Relaxed surfaces of Zr3Bi (I-4)

Miller indices refer to the conventional cell with roughly a = 11.5 Å, c = 5.8 Å. A slab's termination, or an adsorbate's site, needn't be the most stable one. Unless it was free, the lattice is the bulk crystal's, which may come from another functional.

A (110) slab (8 Bi and 24 Zr atoms), relaxed in r2SCAN:
32
Lattice="5.8284 0 0 2.9142 8.1428 0 0 0 29.6435" pbc="T T F"
Bi 4.246 6.101 7.74
Zr 6.015 3.772 7.872
Zr 7.204 6.613 7.965
Zr 1.432 0.899 8.371
Bi 4.33 1.416 8.361
Zr 2.687 3.898 9.324
Zr 2.865 7.306 10.48
Zr 6.098 5.535 10.553
Zr 6.072 2.526 10.879
Zr 2.857 0.791 11.001
Zr 2.647 4.253 12.306
Bi 4.543 6.686 12.837
Bi 4.232 1.985 13.391
Zr 7.447 7.153 13.424
Zr 1.32 1.369 13.831
Zr 5.949 4.302 14.016
Zr 3.035 3.841 15.627
Zr 4.235 6.774 15.812
Zr 4.533 0.99 16.219
Bi 7.146 6.158 16.253
Bi 1.629 1.456 16.806
Zr 5.561 3.89 17.337
Zr 5.771 7.352 18.642
Zr 3.157 5.617 18.765
Zr 3.184 2.608 19.091
Zr 5.779 0.837 19.164
Zr 5.601 4.244 20.319
Bi 7.244 6.726 21.283
Zr 4.346 7.244 21.273
Zr 4.29 1.53 21.679
Zr 3.101 4.371 21.772
Bi 1.332 2.042 21.904

A (101) slab (8 Bi and 24 Zr atoms), relaxed in r2SCAN with the first 10 atoms held:
32
Lattice="8.6486 0 0 0.982 8.5927 0 0 0 25.2981" pbc="T T F"
Zr 6.329 4.029 11.133
Zr 8.267 7.001 11.372
Zr 5.075 7.382 11.992
Bi 6.222 1.092 12.244
Bi 2.313 6.522 12.598
Zr 0.738 3.965 12.7
Zr 0.49 0.812 12.881
Zr 3.548 1.929 13.278
Bi 6.857 5.594 13.621
Zr 3.928 4.741 14.368
Zr 2.947 5.64 7.778
Zr 2.438 2.836 7.937
Bi 8.634 7.46 8.24
Zr 5.365 3.703 8.261
Zr 5.728 6.463 9.246
Zr 8.924 4.625 9.397
Zr 4.623 1.263 9.676
Zr 7.818 1.549 9.686
Zr 2.668 7.722 9.791
Zr 3.485 4.66 10.49
Bi 1.925 2.093 10.677
Zr 6.943 2.844 14.801
Zr 6.698 8.355 14.896
Zr 0.753 6.121 15.137
Zr 3.532 8.124 15.079
Zr 1.568 2.837 15.33
Bi 8.442 0.414 15.962
Zr 4.359 2.34 16.283
Zr 6.114 5.503 16.551
Zr 2.971 5.483 17.036
Bi 8.674 4.348 17.493
Bi 5.117 8.067 17.626
